Relaxed point defects in Zr6CN (P-31c)

Each is one defect in a periodic cell, named by the atoms that it adds and removes. Nearby atoms may have rearranged, and its site needn't be the most stable one. Unless it was free, the lattice is the bulk crystal's, which may come from another functional.

Cu in place of one Zr atom (C6CuN6Zr35, net moment 1.1 μB), relaxed in r2SCAN:
48
Lattice="-8.5726 -4.9494 0 8.5726 -4.9494 0 17.1453 0 10.5899" pbc="T T T"
N -2.821 -5.002 0.032
N 2.881 -4.968 0.001
Zr 4.909 -8.254 1.314
Zr 1.849 -6.523 1.287
Zr 7.616 -6.428 1.314
Zr -0.947 -5.03 1.293
Zr 4.738 -4.956 1.291
Zr 10.408 -5.011 1.33
Zr 1.992 -3.318 1.295
Zr 4.72 -1.616 1.333
Cu 7.463 -3.142 1.555
C -0.036 -6.684 2.613
C 5.741 -6.548 2.627
C 2.839 -1.642 2.632
Zr 6.587 -8.247 3.973
Zr 3.862 -6.509 3.951
Zr 9.548 -6.548 3.989
Zr 1.01 -5.076 3.959
Zr 6.724 -4.992 3.974
Zr 12.42 -5.009 3.975
Zr 3.694 -3.291 3.983
Zr 9.424 -3.335 3.952
Zr 6.693 -1.586 3.981
N 2.859 -4.969 5.275
N 8.572 -4.962 5.299
N 14.284 -4.945 5.279
Zr 10.416 -8.359 6.585
Zr 7.679 -6.584 6.609
Zr 13.431 -6.599 6.597
Zr 4.723 -4.883 6.595
Zr 10.427 -4.882 6.6
Zr 16.142 -4.883 6.596
Zr 7.589 -3.368 6.618
Zr 13.287 -3.39 6.605
Zr 10.575 -1.668 6.593
C 17.114 -3.307 7.927
C 14.279 -8.265 7.95
C 11.425 -3.313 7.963
Zr 9.467 -6.634 9.241
Zr 12.402 -8.315 9.265
Zr 15.149 -6.612 9.263
Zr 12.453 -4.869 9.3
Zr 18.172 -4.88 9.265
Zr 9.539 -3.358 9.29
Zr 15.294 -3.383 9.305
Zr 12.323 -1.662 9.289
Zr 15.319 -9.741 9.378
N 8.683 -4.976 10.523

Cu in place of one C atom (C5CuN6Zr36), relaxed in r2SCAN:
48
Lattice="-8.5726 -4.9494 0 8.5726 -4.9494 0 17.1453 0 10.5899" pbc="T T T"
Zr 2.096 -6.628 1.171
Zr -1.023 -4.77 1.171
Zr 7.5 -3.451 1.171
Zr 4.831 -8.206 1.29
Zr 7.548 -6.561 1.29
Zr 4.766 -5.031 1.29
Zr 10.378 -5.039 1.349
Zr 2.032 -3.341 1.349
Zr 4.735 -1.519 1.349
Cu 0 -6.599 2.647
C 2.858 -1.65 2.639
C 5.715 -6.599 2.656
Zr 6.54 -8.29 3.946
Zr 3.838 -6.468 3.946
Zr 6.767 -5.039 3.946
Zr 9.597 -6.561 4.005
Zr 12.38 -5.031 4.005
Zr 3.741 -3.256 4.005
Zr 1.023 -4.77 4.124
Zr 9.645 -3.451 4.124
Zr 6.476 -1.678 4.124
N 8.577 -4.986 5.306
N 2.888 -4.928 5.306
N 14.254 -4.934 5.306
Zr 7.715 -6.624 6.576
Zr 4.737 -4.855 6.576
Zr 16.148 -4.888 6.587
Zr 7.589 -3.369 6.587
Zr 13.266 -3.369 6.576
Zr 10.554 -1.642 6.587
Zr 10.464 -8.325 6.669
Zr 13.408 -6.573 6.669
Zr 10.419 -4.899 6.669
C 14.312 -8.235 7.942
C 11.406 -3.286 7.942
C 17.145 -3.328 7.942
Zr 6.726 -4.899 9.216
Zr 15.254 -3.376 9.216
Zr 12.31 -1.624 9.216
Zr 12.452 -8.318 9.309
Zr 9.43 -6.624 9.309
Zr 15.164 -6.591 9.298
Zr 12.408 -4.855 9.309
Zr 18.142 -4.888 9.298
Zr 9.556 -3.369 9.298
N 14.258 -4.928 10.579
N 20.037 -4.934 10.579
N 17.141 -0.037 10.579

Cu in place of one N atom (C6CuN5Zr36), relaxed in r2SCAN:
48
Lattice="-8.5726 -4.9494 0 8.5726 -4.9494 0 17.1453 0 10.5899" pbc="T T T"
N 2.858 -4.949 0.019
Cu 0 0 0
Zr 4.879 -8.273 1.308
Zr 1.838 -6.511 1.292
Zr 4.72 -5.051 1.292
Zr -1.031 -5.038 1.308
Zr 2.014 -3.286 1.292
Zr 4.725 -1.537 1.308
Zr 7.578 -6.786 1.482
Zr 10.66 -4.893 1.482
Zr 7.48 -3.17 1.482
C 0.004 -6.578 2.664
C 5.694 -6.606 2.664
C 2.874 -1.664 2.664
Zr 3.817 -6.562 3.949
Zr 0.982 -4.974 3.949
Zr 3.774 -3.312 3.949
Zr 6.576 -8.271 4.031
Zr 9.598 -6.498 4.002
Zr 6.719 -5.063 4.002
Zr 12.448 -5.017 4.031
Zr 9.401 -3.287 4.002
Zr 6.694 -1.56 4.031
N 2.858 -4.949 5.229
N 8.573 -4.949 5.295
N 14.288 -4.949 5.361
Zr 10.452 -8.339 6.559
Zr 7.745 -6.612 6.588
Zr 13.371 -6.586 6.641
Zr 4.698 -4.882 6.559
Zr 16.164 -4.925 6.641
Zr 10.426 -4.835 6.588
Zr 7.547 -3.401 6.588
Zr 13.328 -3.337 6.641
Zr 10.569 -1.627 6.559
C 14.272 -8.235 7.925
C 11.451 -3.293 7.925
C 17.141 -3.321 7.925
Zr 9.666 -6.729 9.108
Zr 6.485 -5.006 9.108
Zr 9.567 -3.113 9.108
Zr 12.42 -8.362 9.282
Zr 15.131 -6.613 9.298
Zr 18.177 -4.861 9.282
Zr 12.425 -4.848 9.298
Zr 15.307 -3.387 9.298
Zr 12.267 -1.626 9.282
N 14.288 -4.949 10.57

Ta in place of one Zr atom (C6N6TaZr35), relaxed in r2SCAN:
48
Lattice="-8.5726 -4.9494 0 8.5726 -4.9494 0 17.1453 0 10.5899" pbc="T T T"
N -2.856 -4.957 0.007
N 2.867 -4.944 0
N 8.556 -4.902 0.045
Zr 4.854 -8.253 1.308
Zr 1.862 -6.533 1.284
Zr 7.576 -6.49 1.319
Zr -0.994 -5.044 1.301
Zr 4.735 -4.987 1.3
Zr 10.429 -5.013 1.323
Zr 1.99 -3.306 1.306
Ta 7.796 -3.291 1.306
Zr 4.74 -1.599 1.322
C -0.029 -6.659 2.599
C 5.711 -6.592 2.643
C 2.857 -1.652 2.646
Zr 6.72 -4.999 3.949
Zr 6.583 -8.259 3.976
Zr 3.853 -6.521 3.98
Zr 9.563 -6.539 3.996
Zr 0.992 -5.07 3.96
Zr 12.434 -5.033 3.99
Zr 3.705 -3.31 3.991
Zr 9.43 -3.328 3.963
Zr 6.705 -1.588 3.985
N 2.85 -4.958 5.29
N 8.566 -4.955 5.288
N 14.291 -4.952 5.29
Zr 10.427 -8.331 6.595
Zr 7.691 -6.589 6.602
Zr 13.429 -6.592 6.61
Zr 4.712 -4.865 6.608
Zr 10.428 -4.877 6.608
Zr 16.143 -4.871 6.599
Zr 7.579 -3.377 6.598
Zr 13.289 -3.383 6.603
Zr 10.565 -1.65 6.601
C 14.293 -8.239 7.95
C 11.424 -3.298 7.947
C 17.138 -3.287 7.944
Zr 12.413 -8.316 9.275
Zr 9.411 -6.573 9.296
Zr 15.171 -6.621 9.329
Zr 12.429 -4.877 9.289
Zr 18.151 -4.855 9.272
Zr 6.716 -4.849 9.308
Zr 9.563 -3.36 9.306
Zr 15.28 -3.384 9.285
Zr 12.301 -1.643 9.28

Ta in place of one C atom (C5N6TaZr36), relaxed in r2SCAN:
48
Lattice="-8.5726 -4.9494 0 8.5726 -4.9494 0 17.1453 0 10.5899" pbc="T T T"
Zr 2.15 -6.665 1.108
Zr -1.018 -4.704 1.108
Zr 7.441 -3.479 1.108
Zr 4.822 -8.202 1.283
Zr 7.55 -6.571 1.283
Zr 4.773 -5.024 1.283
Zr 10.357 -5.016 1.394
Zr 2.023 -3.371 1.394
Zr 4.765 -1.512 1.394
Ta 0 -6.599 2.647
C 5.715 -6.599 2.649
C 2.858 -1.65 2.646
Zr 6.55 -8.32 3.901
Zr 3.807 -6.461 3.901
Zr 6.788 -5.016 3.901
Zr 9.595 -6.571 4.012
Zr 12.372 -5.024 4.012
Zr 3.751 -3.253 4.012
Zr 1.018 -4.704 4.187
Zr 9.704 -3.479 4.187
Zr 6.422 -1.715 4.187
N 8.552 -5.011 5.323
N 2.921 -4.936 5.323
N 14.244 -4.901 5.323
Zr 7.706 -6.634 6.576
Zr 4.75 -4.857 6.576
Zr 16.144 -4.878 6.588
Zr 7.583 -3.377 6.588
Zr 13.262 -3.357 6.576
Zr 10.564 -1.643 6.588
Zr 10.472 -8.33 6.68
Zr 13.408 -6.564 6.68
Zr 10.411 -4.904 6.68
C 14.318 -8.232 7.942
C 11.4 -3.282 7.942
C 17.145 -3.334 7.942
Zr 6.735 -4.904 9.205
Zr 15.246 -3.38 9.205
Zr 12.31 -1.614 9.205
Zr 12.456 -8.306 9.309
Zr 9.439 -6.634 9.309
Zr 15.154 -6.593 9.297
Zr 12.395 -4.857 9.309
Zr 18.146 -4.878 9.297
Zr 9.563 -3.377 9.297
N 14.224 -4.936 10.561
N 20.046 -4.901 10.561
N 17.166 -0.062 10.561

Ta in place of one N atom (C6N5TaZr36), relaxed in r2SCAN:
48
Lattice="-8.5726 -4.9494 0 8.5726 -4.9494 0 17.1453 0 10.5899" pbc="T T T"
N 2.858 -4.949 0.017
Ta 0 0 0
Zr 4.878 -8.28 1.32
Zr 1.804 -6.535 1.252
Zr 4.757 -5.069 1.252
Zr -1.037 -5.034 1.32
Zr 2.012 -3.244 1.252
Zr 4.732 -1.535 1.32
Zr 7.597 -6.859 1.554
Zr 10.715 -4.84 1.554
Zr 7.407 -3.149 1.554
C 0.018 -6.55 2.684
C 5.664 -6.608 2.684
C 2.891 -1.69 2.684
Zr 3.796 -6.573 3.937
Zr 0.983 -4.95 3.937
Zr 3.794 -3.325 3.937
Zr 6.571 -8.272 4.047
Zr 9.613 -6.501 4.012
Zr 6.709 -5.075 4.012
Zr 12.451 -5.022 4.047
Zr 9.396 -3.273 4.012
Zr 6.696 -1.554 4.047
N 2.858 -4.949 5.211
N 8.573 -4.949 5.295
N 14.288 -4.949 5.379
Zr 10.449 -8.345 6.543
Zr 4.694 -4.877 6.543
Zr 10.575 -1.627 6.543
Zr 7.749 -6.626 6.578
Zr 10.437 -4.824 6.578
Zr 7.532 -3.398 6.578
Zr 13.351 -6.573 6.653
Zr 16.163 -4.949 6.653
Zr 13.35 -3.326 6.653
C 14.254 -8.209 7.906
C 11.481 -3.291 7.906
C 17.127 -3.348 7.906
Zr 9.739 -6.75 9.036
Zr 6.431 -5.059 9.036
Zr 9.549 -3.039 9.036
Zr 12.413 -8.364 9.27
Zr 15.134 -6.655 9.338
Zr 18.182 -4.865 9.27
Zr 12.388 -4.829 9.338
Zr 15.341 -3.364 9.338
Zr 12.268 -1.619 9.27
N 14.288 -4.949 10.572

Mo in place of one Zr atom (C6MoN6Zr35), relaxed in r2SCAN:
48
Lattice="-8.5726 -4.9494 0 8.5726 -4.9494 0 17.1453 0 10.5899" pbc="T T T"
N -2.851 -4.973 0.012
N 2.865 -4.942 0
N 8.559 -4.908 0.037
Mo -0.709 -8.222 1.303
Zr 4.855 -8.249 1.306
Zr 1.861 -6.536 1.269
Zr 7.582 -6.476 1.323
Zr -0.983 -5.039 1.298
Zr 4.725 -4.97 1.294
Zr 10.417 -5.008 1.338
Zr 1.982 -3.308 1.306
Zr 4.718 -1.598 1.334
C -0.048 -6.668 2.586
C 5.716 -6.572 2.637
C 2.841 -1.652 2.647
Zr 0.99 -5.097 3.948
Zr 6.723 -4.991 3.944
Zr 9.418 -3.341 3.943
Zr 6.583 -8.257 3.969
Zr 9.555 -6.555 4.005
Zr 3.85 -6.52 3.97
Zr 12.434 -5.032 3.99
Zr 3.705 -3.306 3.995
Zr 6.696 -1.6 3.982
N 2.852 -4.96 5.286
N 8.567 -4.954 5.288
N 14.294 -4.95 5.286
Zr 10.424 -8.336 6.592
Zr 7.685 -6.584 6.605
Zr 13.433 -6.588 6.613
Zr 4.715 -4.86 6.608
Zr 10.43 -4.88 6.607
Zr 16.143 -4.871 6.598
Zr 7.58 -3.373 6.597
Zr 13.288 -3.383 6.602
Zr 10.567 -1.651 6.599
C 11.42 -3.296 7.949
C 17.133 -3.284 7.944
C 14.297 -8.236 7.957
Zr 15.293 -9.787 9.331
Zr 12.41 -8.316 9.273
Zr 9.416 -6.574 9.3
Zr 12.429 -4.876 9.293
Zr 18.152 -4.855 9.269
Zr 9.566 -3.365 9.319
Zr 15.28 -3.393 9.288
Zr 12.304 -1.647 9.283
Zr 15.18 -6.634 9.353

Mo in place of one C atom (C5MoN6Zr36), relaxed in r2SCAN:
48
Lattice="-8.5726 -4.9494 0 8.5726 -4.9494 0 17.1453 0 10.5899" pbc="T T T"
Zr 2.101 -6.64 1.14
Zr -1.015 -4.76 1.14
Zr 7.487 -3.449 1.14
Zr 4.821 -8.205 1.284
Zr 7.553 -6.571 1.284
Zr 4.772 -5.022 1.284
Zr 10.37 -5.017 1.382
Zr 2.017 -3.359 1.382
Zr 4.758 -1.523 1.382
Mo 0 -6.599 2.647
C 2.858 -1.65 2.644
C 5.715 -6.599 2.651
Zr 6.555 -8.309 3.913
Zr 3.814 -6.472 3.913
Zr 6.776 -5.017 3.913
Zr 9.592 -6.571 4.011
Zr 12.374 -5.022 4.011
Zr 3.752 -3.256 4.011
Zr 1.015 -4.76 4.155
Zr 9.658 -3.449 4.155
Zr 6.472 -1.691 4.155
N 8.554 -5.006 5.316
N 2.916 -4.937 5.316
N 14.248 -4.905 5.316
Zr 7.706 -6.63 6.579
Zr 4.746 -4.86 6.579
Zr 16.144 -4.873 6.592
Zr 7.578 -3.38 6.592
Zr 13.266 -3.358 6.579
Zr 10.569 -1.645 6.592
Zr 10.468 -8.333 6.671
Zr 13.413 -6.565 6.671
Zr 10.41 -4.899 6.671
C 14.313 -8.235 7.942
C 11.405 -3.285 7.942
C 17.145 -3.329 7.942
Zr 6.736 -4.899 9.214
Zr 15.25 -3.384 9.214
Zr 12.305 -1.616 9.214
Zr 12.452 -8.308 9.306
Zr 9.44 -6.63 9.306
Zr 15.149 -6.595 9.293
Zr 12.399 -4.86 9.306
Zr 18.147 -4.873 9.293
Zr 9.567 -3.38 9.293
N 14.23 -4.937 10.569
N 20.042 -4.905 10.569
N 17.164 -0.056 10.569

Mo in place of one N atom (C6MoN5Zr36), relaxed in r2SCAN:
48
Lattice="-8.5726 -4.9494 0 8.5726 -4.9494 0 17.1453 0 10.5899" pbc="T T T"
N 2.858 -4.949 0.02
Mo 0 0 0
Zr 4.875 -8.277 1.316
Zr 1.814 -6.528 1.267
Zr 4.746 -5.064 1.267
Zr -1.033 -5.033 1.316
Zr 2.012 -3.256 1.267
Zr 4.73 -1.538 1.316
Zr 7.603 -6.805 1.515
Zr 10.664 -4.861 1.515
Zr 7.451 -3.182 1.515
C 0.014 -6.559 2.677
C 5.673 -6.607 2.677
C 2.885 -1.682 2.677
Zr 3.806 -6.562 3.944
Zr 0.987 -4.964 3.944
Zr 3.78 -3.322 3.944
Zr 6.573 -8.267 4.036
Zr 9.607 -6.504 4.011
Zr 6.709 -5.068 4.011
Zr 12.446 -5.022 4.036
Zr 9.402 -3.276 4.011
Zr 6.699 -1.559 4.036
N 2.858 -4.949 5.224
N 8.573 -4.949 5.295
N 14.288 -4.949 5.366
Zr 10.446 -8.34 6.554
Zr 7.743 -6.622 6.579
Zr 13.365 -6.577 6.646
Zr 4.699 -4.877 6.554
Zr 16.158 -4.935 6.646
Zr 10.436 -4.831 6.579
Zr 7.539 -3.395 6.579
Zr 13.34 -3.337 6.646
Zr 10.572 -1.631 6.554
C 14.26 -8.217 7.912
C 11.472 -3.292 7.912
C 17.131 -3.34 7.912
Zr 9.695 -6.717 9.075
Zr 6.481 -5.037 9.075
Zr 9.542 -3.094 9.075
Zr 12.415 -8.361 9.274
Zr 15.133 -6.643 9.323
Zr 18.178 -4.866 9.274
Zr 12.399 -4.835 9.323
Zr 15.331 -3.371 9.323
Zr 12.27 -1.622 9.274
N 14.288 -4.949 10.57

Sc in place of one Zr atom (C6N6ScZr35), relaxed in r2SCAN:
48
Lattice="-8.5726 -4.9494 0 8.5726 -4.9494 0 17.1453 0 10.5899" pbc="T T T"
N -0.003 -9.874 0.004
N -2.85 -4.963 0.004
N 2.855 -4.951 -0.001
Zr 4.869 -8.254 1.315
Zr 1.866 -6.508 1.319
Zr 7.592 -6.513 1.312
Zr -0.989 -5.034 1.306
Zr 4.707 -5.022 1.31
Zr 10.426 -5.031 1.306
Zr 1.985 -3.301 1.304
Sc 7.693 -3.316 1.315
Zr 4.713 -1.575 1.305
C 0.001 -6.613 2.648
C 5.728 -6.582 2.647
C 2.857 -1.649 2.644
Zr 6.578 -8.254 3.986
Zr 3.854 -6.523 3.985
Zr 9.567 -6.518 3.986
Zr 1.006 -5.021 3.99
Zr 6.715 -5.029 4.014
Zr 12.43 -5.018 3.979
Zr 3.719 -3.302 3.981
Zr 9.44 -3.305 3.984
Zr 6.706 -1.582 3.969
N 2.859 -4.955 5.294
N 8.579 -4.952 5.302
N 14.291 -4.955 5.288
Zr 10.434 -8.333 6.602
Zr 7.706 -6.595 6.611
Zr 13.424 -6.599 6.59
Zr 4.716 -4.882 6.602
Zr 10.431 -4.873 6.604
Zr 16.145 -4.874 6.602
Zr 7.581 -3.378 6.613
Zr 13.297 -3.384 6.605
Zr 10.569 -1.648 6.608
C 14.276 -8.253 7.94
C 11.434 -3.302 7.947
C 17.145 -3.295 7.944
Zr 15.139 -6.58 9.242
Zr 12.418 -8.327 9.278
Zr 9.44 -6.594 9.281
Zr 6.713 -4.862 9.293
Zr 12.428 -4.868 9.289
Zr 18.144 -4.88 9.28
Zr 9.56 -3.372 9.275
Zr 15.283 -3.373 9.288
Zr 12.298 -1.648 9.286

Sc in place of one C atom (C5N6ScZr36), relaxed in r2SCAN:
48
Lattice="-8.5726 -4.9494 0 8.5726 -4.9494 0 17.1453 0 10.5899" pbc="T T T"
Zr 2.203 -6.655 1.128
Zr -1.053 -4.663 1.128
Zr 7.422 -3.53 1.128
Zr 4.823 -8.192 1.274
Zr 7.54 -6.575 1.274
Zr 4.782 -5.031 1.274
Zr 10.352 -5.012 1.392
Zr 2.022 -3.377 1.392
Zr 4.771 -1.51 1.392
Sc 0 -6.599 2.647
C 2.858 -1.65 2.642
C 5.715 -6.599 2.653
Zr 6.551 -8.326 3.903
Zr 3.802 -6.459 3.903
Zr 6.793 -5.012 3.903
Zr 9.605 -6.575 4.021
Zr 12.363 -5.031 4.021
Zr 3.749 -3.242 4.021
Zr 1.053 -4.663 4.167
Zr 9.723 -3.53 4.167
Zr 6.369 -1.706 4.167
N 8.558 -5.016 5.321
N 2.923 -4.929 5.321
N 14.238 -4.903 5.321
Zr 7.706 -6.638 6.575
Zr 4.753 -4.856 6.575
Zr 16.152 -4.886 6.564
Zr 7.585 -3.366 6.564
Zr 13.259 -3.355 6.575
Zr 10.553 -1.647 6.564
Zr 10.475 -8.334 6.696
Zr 13.41 -6.559 6.696
Zr 10.406 -4.905 6.696
C 14.332 -8.224 7.942
C 17.145 -3.35 7.942
C 11.386 -3.274 7.942
Zr 6.74 -4.905 9.189
Zr 15.243 -3.384 9.189
Zr 12.308 -1.61 9.189
Zr 12.459 -8.304 9.31
Zr 9.439 -6.638 9.31
Zr 15.165 -6.596 9.321
Zr 12.392 -4.856 9.31
Zr 18.138 -4.886 9.321
Zr 9.56 -3.366 9.321
N 14.223 -4.929 10.564
N 20.053 -4.903 10.564
N 17.16 -0.066 10.564

Sc in place of one N atom (C6N5ScZr36), relaxed in r2SCAN:
48
Lattice="-8.5726 -4.9494 0 8.5726 -4.9494 0 17.1453 0 10.5899" pbc="T T T"
N 2.858 -4.949 0.03
Sc 0 0 0
Zr 4.874 -8.292 1.322
Zr 1.806 -6.543 1.259
Zr 4.764 -5.063 1.259
Zr -1.045 -5.025 1.322
Zr 2.003 -3.242 1.259
Zr 4.744 -1.532 1.322
Zr 7.545 -6.886 1.53
Zr 10.764 -4.871 1.53
Zr 7.409 -3.091 1.53
C 5.659 -6.62 2.685
C 0.01 -6.54 2.685
C 2.904 -1.688 2.685
Zr 3.793 -6.583 3.937
Zr 0.975 -4.942 3.937
Zr 3.805 -3.323 3.937
Zr 9.613 -6.491 3.993
Zr 6.717 -5.08 3.993
Zr 9.387 -3.277 3.993
Zr 6.573 -8.278 4.052
Zr 12.455 -5.017 4.052
Zr 6.69 -1.554 4.052
N 2.858 -4.949 5.198
N 8.573 -4.949 5.295
N 14.288 -4.949 5.392
Zr 10.455 -8.345 6.538
Zr 4.69 -4.882 6.538
Zr 10.572 -1.621 6.538
Zr 7.758 -6.622 6.596
Zr 10.428 -4.819 6.596
Zr 7.532 -3.408 6.596
Zr 13.34 -6.576 6.653
Zr 16.17 -4.956 6.653
Zr 13.352 -3.316 6.653
C 14.241 -8.211 7.905
C 17.136 -3.359 7.905
C 11.486 -3.278 7.905
Zr 9.736 -6.808 9.06
Zr 6.381 -5.028 9.06
Zr 9.601 -3.013 9.06
Zr 12.402 -8.367 9.268
Zr 15.142 -6.657 9.331
Zr 18.191 -4.874 9.268
Zr 12.381 -4.836 9.331
Zr 15.339 -3.355 9.331
Zr 12.271 -1.607 9.268
N 14.288 -4.949 10.56

Nb in place of one Zr atom (C6N6NbZr35), relaxed in r2SCAN:
48
Lattice="-8.5726 -4.9494 0 8.5726 -4.9494 0 17.1453 0 10.5899" pbc="T T T"
N -2.855 -4.959 0.007
N 2.864 -4.945 0
N 8.563 -4.919 0.028
Zr 4.853 -8.252 1.307
Zr 1.863 -6.533 1.287
Zr 7.579 -6.493 1.316
Zr -0.993 -5.039 1.303
Zr 4.726 -4.994 1.301
Zr 10.426 -5.013 1.322
Zr 1.99 -3.306 1.307
Nb 7.797 -3.289 1.307
Zr 4.731 -1.592 1.321
C -0.027 -6.645 2.609
C 5.714 -6.59 2.642
C 2.853 -1.651 2.646
Zr 6.583 -8.257 3.977
Zr 3.852 -6.519 3.979
Zr 9.562 -6.537 3.995
Zr 0.993 -5.065 3.964
Zr 6.718 -5.002 3.955
Zr 12.433 -5.031 3.99
Zr 3.708 -3.307 3.992
Zr 9.428 -3.324 3.964
Zr 6.705 -1.584 3.986
N 2.852 -4.956 5.29
N 8.566 -4.953 5.289
N 14.29 -4.95 5.291
Zr 10.428 -8.331 6.597
Zr 7.694 -6.59 6.603
Zr 13.428 -6.592 6.61
Zr 4.713 -4.865 6.607
Zr 10.428 -4.877 6.606
Zr 16.143 -4.872 6.6
Zr 7.58 -3.376 6.599
Zr 13.29 -3.381 6.603
Zr 10.566 -1.649 6.601
C 11.425 -3.298 7.946
C 17.138 -3.291 7.944
C 14.293 -8.241 7.95
Zr 12.415 -8.319 9.277
Zr 9.418 -6.58 9.292
Zr 15.167 -6.618 9.325
Zr 6.718 -4.853 9.307
Zr 12.43 -4.877 9.288
Zr 18.15 -4.862 9.274
Zr 9.565 -3.367 9.303
Zr 15.28 -3.385 9.285
Zr 12.3 -1.645 9.281

Nb in place of one C atom (C5N6NbZr36), relaxed in r2SCAN:
48
Lattice="-8.5726 -4.9494 0 8.5726 -4.9494 0 17.1453 0 10.5899" pbc="T T T"
Zr 2.136 -6.652 1.119
Zr -1.022 -4.722 1.119
Zr 7.458 -3.473 1.119
Zr 4.819 -8.201 1.282
Zr 7.551 -6.574 1.282
Zr 4.776 -5.022 1.282
Zr 10.361 -5.015 1.39
Zr 2.02 -3.368 1.39
Zr 4.764 -1.516 1.39
Nb 0 -6.599 2.647
C 5.715 -6.599 2.647
C 2.858 -1.65 2.648
Zr 6.553 -8.317 3.905
Zr 3.808 -6.465 3.905
Zr 6.784 -5.015 3.905
Zr 9.594 -6.574 4.013
Zr 12.37 -5.022 4.013
Zr 3.754 -3.252 4.013
Zr 1.022 -4.722 4.176
Zr 9.687 -3.473 4.176
Zr 6.436 -1.703 4.176
N 8.551 -5.013 5.32
N 2.923 -4.936 5.32
N 14.244 -4.899 5.32
Zr 7.706 -6.633 6.579
Zr 4.749 -4.858 6.579
Zr 16.145 -4.876 6.585
Zr 7.581 -3.378 6.585
Zr 13.263 -3.357 6.579
Zr 10.565 -1.645 6.585
Zr 10.47 -8.332 6.677
Zr 13.41 -6.564 6.677
Zr 10.41 -4.902 6.677
C 14.318 -8.232 7.942
C 11.4 -3.282 7.942
C 17.145 -3.335 7.942
Zr 6.736 -4.902 9.208
Zr 15.248 -3.382 9.208
Zr 12.307 -1.615 9.208
Zr 12.455 -8.306 9.306
Zr 9.44 -6.633 9.306
Zr 15.153 -6.594 9.3
Zr 12.396 -4.858 9.306
Zr 18.146 -4.876 9.3
Zr 9.565 -3.378 9.3
N 14.222 -4.936 10.565
N 20.047 -4.899 10.565
N 17.167 -0.063 10.565

Nb in place of one N atom (C6N5NbZr36), relaxed in r2SCAN:
48
Lattice="-8.5726 -4.9494 0 8.5726 -4.9494 0 17.1453 0 10.5899" pbc="T T T"
N 2.858 -4.949 0.017
Nb 0 0 0
Zr 4.873 -8.281 1.319
Zr 1.806 -6.534 1.258
Zr 4.755 -5.068 1.258
Zr -1.036 -5.029 1.319
Zr 2.011 -3.247 1.258
Zr 4.735 -1.538 1.319
Zr 7.594 -6.842 1.538
Zr 10.701 -4.851 1.538
Zr 7.423 -3.156 1.538
C 5.663 -6.609 2.68
C 0.017 -6.549 2.68
C 2.892 -1.69 2.68
Zr 3.799 -6.569 3.942
Zr 0.985 -4.955 3.942
Zr 3.789 -3.324 3.942
Zr 6.572 -8.27 4.041
Zr 9.61 -6.501 4.008
Zr 6.71 -5.072 4.008
Zr 12.449 -5.022 4.041
Zr 9.398 -3.275 4.008
Zr 6.697 -1.556 4.041
N 2.858 -4.949 5.218
N 8.573 -4.949 5.295
N 14.288 -4.949 5.372
Zr 10.448 -8.343 6.549
Zr 4.696 -4.877 6.549
Zr 10.574 -1.629 6.549
Zr 7.747 -6.624 6.582
Zr 13.356 -6.574 6.648
Zr 16.161 -4.944 6.648
Zr 10.435 -4.827 6.582
Zr 7.535 -3.397 6.582
Zr 13.346 -3.33 6.648
C 14.253 -8.209 7.91
C 11.482 -3.29 7.91
C 17.128 -3.35 7.91
Zr 9.722 -6.743 9.052
Zr 6.445 -5.048 9.052
Zr 9.551 -3.057 9.052
Zr 12.41 -8.361 9.271
Zr 15.134 -6.652 9.332
Zr 18.181 -4.87 9.271
Zr 12.39 -4.831 9.332
Zr 15.339 -3.365 9.332
Zr 12.272 -1.617 9.271
N 14.288 -4.949 10.573

Ir in place of one Zr atom (C6IrN6Zr35), relaxed in r2SCAN:
48
Lattice="-8.5726 -4.9494 0 8.5726 -4.9494 0 17.1453 0 10.5899" pbc="T T T"
N -0.011 -9.833 0.044
N -2.842 -4.998 0.023
N 2.874 -4.94 0
Zr 4.88 -8.248 1.311
Ir -0.706 -8.112 1.262
Zr 1.871 -6.523 1.254
Zr 7.606 -6.441 1.336
Zr -0.952 -5.032 1.279
Zr 4.728 -4.945 1.281
Zr 1.974 -3.311 1.296
Zr 10.412 -5.022 1.361
Zr 4.715 -1.62 1.351
C -0.044 -6.668 2.604
C 5.728 -6.541 2.629
C 2.833 -1.659 2.645
Zr 0.991 -5.133 3.938
Zr 9.43 -3.369 3.94
Zr 6.575 -8.251 3.967
Zr 9.549 -6.575 4.012
Zr 3.86 -6.515 3.959
Zr 6.736 -4.986 3.954
Zr 12.419 -5.02 3.982
Zr 3.692 -3.307 3.989
Zr 6.681 -1.625 3.958
N 2.851 -4.976 5.278
N 8.573 -4.967 5.301
N 14.291 -4.96 5.274
Zr 10.416 -8.355 6.585
Zr 7.664 -6.583 6.612
Zr 13.432 -6.59 6.606
Zr 4.72 -4.866 6.602
Zr 10.422 -4.883 6.619
Zr 16.136 -4.872 6.594
Zr 7.583 -3.367 6.6
Zr 13.279 -3.394 6.602
Zr 10.565 -1.666 6.597
C 17.121 -3.282 7.942
C 14.296 -8.241 7.959
C 11.418 -3.302 7.964
Zr 12.402 -8.312 9.263
Zr 9.418 -6.587 9.294
Zr 15.173 -6.638 9.348
Zr 12.422 -4.879 9.312
Zr 18.162 -4.853 9.261
Zr 9.553 -3.355 9.33
Zr 15.282 -3.395 9.297
Zr 12.305 -1.658 9.292
Zr 15.286 -9.762 9.366
